Relaxed structures: Im-3m Mo(100) on P63mc GaN(10-10)

5 cells of Mo(100) on 3 of GaN(10-10), with [001] along [1-210]; the film is strained by +1.1% and −1.2% in the plane and +0.1% along its normal. The learned potential PET-MAD placed the film on the substrate, for up to three pairs of terminations. DFT then relaxed up to 6 Å on each side of the interface, with the rest of the substrate held and the rest of the film rigid, and the same atoms of each slab alone.

The strained slab of Im-3m Mo(100) alone (Mo40), relaxed in r2SCAN+rVV10:
40
Lattice="3.1824 0 0 0 15.5482 0 0 0 24" pbc="T T F"
Mo 0.412 2.69 6.679
Mo 0.412 5.799 6.679
Mo 0.412 8.909 6.679
Mo 0.412 12.019 6.679
Mo 0.412 15.128 6.679
Mo 1.998 1.133 8.036
Mo 1.998 4.243 8.036
Mo 1.998 7.352 8.036
Mo 1.998 10.462 8.036
Mo 1.998 13.572 8.036
Mo 0.407 2.688 9.682
Mo 0.407 5.798 9.682
Mo 0.407 8.907 9.682
Mo 0.407 12.017 9.682
Mo 0.407 15.127 9.682
Mo 1.997 1.133 11.191
Mo 1.997 4.243 11.191
Mo 1.997 7.352 11.191
Mo 1.997 10.462 11.191
Mo 1.997 13.572 11.191
Mo 0.405 2.688 12.799
Mo 0.405 5.798 12.799
Mo 0.405 8.907 12.799
Mo 0.405 12.017 12.799
Mo 0.405 15.127 12.799
Mo 1.999 1.134 14.333
Mo 1.999 4.244 14.333
Mo 1.999 7.354 14.333
Mo 1.999 10.463 14.333
Mo 1.999 13.573 14.333
Mo 0.408 2.688 15.994
Mo 0.408 5.798 15.994
Mo 0.408 8.908 15.994
Mo 0.408 12.017 15.994
Mo 0.408 15.127 15.994
Mo 2.006 1.138 17.349
Mo 2.006 4.248 17.349
Mo 2.006 7.357 17.349
Mo 2.006 10.467 17.349
Mo 2.006 13.577 17.349
